Relaxed structures: BiTeCl on GeBi2Te4

In the stack, the two sheets are strained by up to about 3% to share a cell.

The stack (Bi21Cl7Ge7Te35), relaxed in r2SCAN+rVV10:
70
Lattice="11.3374 0 0 -5.6687 9.8185 0 0 0 31.8319" pbc="T T F"
Te 0 0 6.98
Te 7.288 1.403 6.978
Te 3.24 2.805 6.978
Te -0.809 4.208 6.978
Te 6.478 5.61 6.978
Te 2.429 7.014 6.978
Te -1.62 8.415 6.978
Bi 2.43 0.468 8.735
Bi 9.717 1.871 8.736
Bi 5.669 3.273 8.736
Bi 1.62 4.676 8.737
Bi -2.429 6.078 8.736
Bi 4.859 7.48 8.735
Bi 0.81 8.883 8.736
Te 4.859 0.935 10.847
Te 0.811 2.338 10.846
Te 8.098 3.74 10.847
Te 4.049 5.143 10.846
Te 0 6.545 10.844
Te -4.049 7.948 10.846
Te 3.239 9.352 10.846
Ge 7.288 1.402 12.502
Ge 3.238 2.805 12.503
Ge -0.811 4.208 12.504
Ge 6.48 5.613 12.503
Ge 2.431 7.012 12.504
Ge -1.621 8.418 12.504
Ge -5.668 9.817 12.505
Te 2.432 0.465 14.149
Te 4.856 7.482 14.149
Te 9.719 1.873 14.151
Te 5.668 3.272 14.156
Te 1.62 4.676 14.153
Te -2.432 6.076 14.152
Te 0.81 8.884 14.154
Bi 4.861 0.938 16.271
Bi 0.81 2.335 16.268
Bi 8.094 3.739 16.268
Bi 4.053 5.14 16.267
Bi -0.001 6.548 16.257
Bi -4.05 7.948 16.275
Bi 3.238 9.354 16.27
Te 0.003 0 18.038
Te 7.284 1.401 18.037
Te 3.248 2.813 18.028
Te -0.798 4.196 18.005
Te 6.48 5.611 18.036
Te 2.423 7.028 18.006
Te -1.633 8.407 18.022
Cl 9.219 0.637 21.452
Cl 1.918 2.034 21.463
Cl 5.979 3.44 21.45
Cl -1.321 4.86 21.488
Cl 2.747 6.23 21.487
Cl 6.791 7.654 21.451
Cl -0.484 9.062 21.47
Bi 0.31 0.17 23.056
Bi 4.361 1.572 23.062
Bi 8.406 2.973 23.064
Bi 1.122 4.376 23.071
Bi 5.17 5.781 23.062
Bi -2.123 7.182 23.065
Bi 1.93 8.591 23.066
Te 6.787 1.105 24.812
Te -0.502 2.505 24.811
Te 3.551 3.911 24.812
Te 7.6 5.312 24.812
Te 0.31 6.717 24.811
Te 4.36 8.117 24.812
Te -2.93 9.524 24.812
